Relaxed structures: Pm-3m RbMnF3(100) on F-43m AlAs(100)

1 cell of RbMnF3(100) on 2 of AlAs(100), with [01-1] along [001]; the film is strained by −4.6% and −4.6% in the plane and +5.1% along its normal. The learned potential PET-MAD placed the film on the substrate, for up to three pairs of terminations. DFT then relaxed up to 6 Å on each side of the interface, with the rest of the substrate held and the rest of the film rigid, and the same atoms of each slab alone.

The interface (14 Al, 14 As, 30 F, 10 Mn and 10 Rb atoms), relaxed in r2SCAN+rVV10:
78
Lattice="4.0073 4.0073 0 -4.0073 4.0073 0 0 0 53.76" pbc="T T F"
As -2.002 3.728 7.15
As 2.004 4.293 7.152
Al 2.007 2.007 7.329
Al -4.006 4.005 8.622
Al 0 4.005 8.622
As 0.015 2 10.072
As -0.015 6.009 10.072
Al -2.004 2.004 11.485
Al 2.004 2.004 11.485
As -2.004 4.007 12.901
As 2.004 4.007 12.901
Al 0 0 14.318
Al 0 4.007 14.318
As 0 2.004 15.735
As 0 6.011 15.735
Al -2.004 2.004 17.152
Al 2.004 2.004 17.152
As -2.004 4.007 18.569
As 2.004 4.007 18.569
Al -0.007 3.951 19.969
Al 0.006 7.989 19.976
As 0.005 5.957 21.35
As -0.013 1.959 21.405
Al 1.964 5.845 22.804
Al -1.975 5.919 22.772
As -2.198 3.896 24.107
As 2.135 3.863 24.274
Al -0.069 3.617 25.144
F -0.235 2.1 26.055
Mn -2.335 4.926 26.363
F -0.093 4.585 26.636
Mn 2.46 4.341 26.828
F -3.641 3.852 27.341
F 2.016 2.466 27.509
F 2.094 4.829 28.752
Rb 0.088 2.532 29.38
Rb 0.009 6.401 29.474
F -1.946 4.4 29.598
Mn -1.974 4.432 31.627
F 0.007 0.435 31.673
F -1.98 2.412 31.731
F 2.033 2.458 31.669
F 0.06 4.417 31.692
Mn 2.041 4.443 31.79
Rb 0.033 2.429 33.879
F -1.971 4.433 33.879
F 2.036 4.433 33.879
Rb 0.033 6.437 33.879
F 0.033 0.426 36.086
F -1.971 2.429 36.086
F 2.036 2.429 36.086
Mn -1.971 4.433 36.086
F 0.033 4.433 36.086
Mn 2.036 4.433 36.086
Rb 0.033 2.429 38.293
F -1.971 4.433 38.293
F 2.036 4.433 38.293
Rb 0.033 6.437 38.293
F 0.033 0.426 40.499
F -1.971 2.429 40.499
F 2.036 2.429 40.499
Mn -1.971 4.433 40.499
F 0.033 4.433 40.499
Mn 2.036 4.433 40.499
Rb 0.032 2.428 42.574
F -1.972 4.431 42.582
F 2.035 4.431 42.581
Rb 0.032 6.435 42.573
F 0.031 0.422 44.671
F -1.974 2.429 44.67
F 2.033 2.429 44.67
Mn -1.974 4.433 44.675
F 0.031 4.429 44.671
Mn 2.035 4.433 44.674
Rb 0.032 2.428 46.727
F -1.974 4.431 46.712
F 2.033 4.431 46.709
Rb 0.03 6.434 46.726

The strained slab of Pm-3m RbMnF3(100) alone (30 F, 10 Mn and 10 Rb atoms), relaxed in r2SCAN+rVV10:
50
Lattice="4.0073 4.0073 0 -4.0073 4.0073 0 0 0 33.6" pbc="T T F"
F 0.019 0.38 7.099
F -1.984 2.384 7.097
F 2.023 2.384 7.097
Mn -1.984 4.388 7.135
F 0.019 4.388 7.099
Mn 2.023 4.388 7.135
Rb 0.021 2.384 9.224
F -1.983 4.388 9.245
F 2.025 4.388 9.245
Rb 0.021 6.391 9.224
F 0.023 0.38 11.393
F -1.98 2.384 11.393
F 2.027 2.384 11.393
Mn -1.98 4.388 11.392
F 0.024 4.387 11.393
Mn 2.027 4.388 11.392
Rb 0.027 2.384 13.526
F -1.977 4.388 13.526
F 2.03 4.388 13.526
Rb 0.027 6.391 13.526
F 0.027 0.38 15.733
F -1.977 2.384 15.733
F 2.03 2.384 15.733
Mn -1.977 4.388 15.733
F 0.027 4.388 15.733
Mn 2.03 4.388 15.733
Rb 0.027 2.384 17.939
F -1.977 4.388 17.939
F 2.03 4.388 17.939
Rb 0.027 6.391 17.939
F 0.027 0.38 20.146
F -1.977 2.384 20.146
F 2.03 2.384 20.146
Mn -1.977 4.388 20.146
F 0.027 4.388 20.146
Mn 2.03 4.388 20.146
Rb 0.026 2.382 22.221
F -1.978 4.386 22.229
F 2.029 4.386 22.227
Rb 0.026 6.39 22.22
F 0.025 0.377 24.318
F -1.98 2.383 24.317
F 2.027 2.384 24.317
Mn -1.98 4.387 24.322
F 0.025 4.384 24.318
Mn 2.029 4.387 24.321
Rb 0.026 2.383 26.374
F -1.98 4.386 26.359
F 2.027 4.386 26.356
Rb 0.024 6.389 26.372

The interface (14 Al, 14 As, 30 F, 10 Mn and 10 Rb atoms), relaxed in r2SCAN+rVV10:
78
Lattice="4.0073 4.0073 0 -4.0073 4.0073 0 0 0 53.76" pbc="T T F"
As -2.002 3.728 7.088
As 2.004 4.293 7.09
Al 2.007 2.007 7.267
Al -4.006 4.005 8.56
Al 0 4.005 8.56
As 0.015 2 10.01
As -0.015 6.009 10.01
Al -2.004 2.004 11.423
Al 2.004 2.004 11.423
As -2.004 4.007 12.839
As 2.004 4.007 12.839
Al 0 0 14.256
Al 0 4.007 14.256
As 0 2.004 15.673
As 0 6.011 15.673
Al -2.004 2.004 17.09
Al 2.004 2.004 17.09
As -2.004 4.007 18.506
As 2.004 4.007 18.506
Al 0 4.004 19.919
Al 0 8.012 19.925
As 0 2.005 21.337
As 0 6.002 21.335
Al -2.002 6.003 22.758
Al 2.002 6.003 22.757
As -2.254 3.999 24.228
As 2.253 3.999 24.228
Al 0 3.979 24.841
F -0.001 3.948 26.655
Rb -2.009 5.958 27.207
Rb 2.006 5.959 27.208
F -0.002 7.952 27.484
F -0.004 1.974 29.511
F -1.976 3.95 29.529
F 1.973 3.944 29.531
F 0.002 5.919 29.512
Mn -0.001 7.953 29.481
Mn -0.001 3.946 29.668
Rb -2.005 5.948 31.713
Rb 2.002 5.948 31.713
F -0.001 7.952 31.726
F -0.002 3.944 31.764
F -0.001 1.939 33.927
F -2.005 3.943 33.927
Mn -0.001 3.943 33.927
F 2.002 3.943 33.927
F -0.001 5.946 33.927
Mn -0.001 7.95 33.927
F -0.001 3.943 36.133
Rb -2.005 5.946 36.133
Rb 2.002 5.946 36.133
F -0.001 7.95 36.133
F -0.001 1.939 38.34
F -2.005 3.943 38.34
Mn -0.001 3.943 38.34
F 2.002 3.943 38.34
F -0.001 5.946 38.34
Mn -0.001 7.95 38.34
F -0.001 3.943 40.547
Rb -2.005 5.946 40.547
Rb 2.002 5.946 40.547
F -0.001 7.95 40.547
F -0.005 1.94 42.63
F -2.006 3.942 42.631
Mn -0.003 3.944 42.615
F 2 3.94 42.631
F -0.003 5.947 42.63
Mn -0.003 7.951 42.615
F -0.005 3.942 44.698
F -0.004 7.949 44.697
Rb -2.006 5.949 44.764
Rb 2.002 5.946 44.766
Mn -0.004 3.944 46.729
Mn -0.004 7.951 46.728
F -0.007 1.938 46.847
F -2.004 3.942 46.845
F 1.997 3.943 46.845
F -0.005 5.949 46.848

The strained slab of Pm-3m RbMnF3(100) alone (30 F, 10 Mn and 10 Rb atoms), relaxed in r2SCAN+rVV10:
50
Lattice="4.0073 4.0073 0 -4.0073 4.0073 0 0 0 33.6" pbc="T T F"
F -0.002 3.938 7.012
F -0.002 7.945 7.012
Rb -2.005 5.941 7.078
Rb 2.002 5.941 7.078
F 0 1.934 9.188
F -2.006 3.935 9.188
Mn -0.002 3.938 9.15
F 2.002 3.938 9.188
F -0.004 5.941 9.188
Mn -0.002 7.945 9.15
F -0.002 3.937 11.312
Rb -2.006 5.941 11.332
Rb 2.002 5.94 11.332
F -0.002 7.944 11.312
F -0.002 1.933 13.453
F -2.006 3.936 13.453
Mn -0.002 3.936 13.453
F 2.001 3.936 13.453
F -0.002 5.94 13.453
Mn -0.002 7.944 13.453
F -0.002 3.936 15.66
Rb -2.006 5.94 15.66
Rb 2.001 5.94 15.66
F -0.002 7.944 15.66
F -0.002 1.933 17.866
F -2.006 3.936 17.866
Mn -0.002 3.936 17.866
F 2.001 3.936 17.866
F -0.002 5.94 17.866
Mn -0.002 7.944 17.866
F -0.002 3.936 20.073
Rb -2.006 5.94 20.073
Rb 2.001 5.94 20.073
F -0.002 7.944 20.073
Mn -0.004 3.938 22.142
Mn -0.004 7.945 22.141
F -0.006 1.934 22.156
F -2.007 3.936 22.157
F 1.999 3.934 22.157
F -0.004 5.941 22.156
F -0.006 3.936 24.224
F -0.005 7.943 24.223
Rb -2.008 5.943 24.29
Rb 2.001 5.939 24.292
Mn -0.005 3.937 26.255
Mn -0.005 7.944 26.254
F -0.008 1.932 26.373
F -2.005 3.936 26.372
F 1.996 3.937 26.372
F -0.007 5.942 26.374
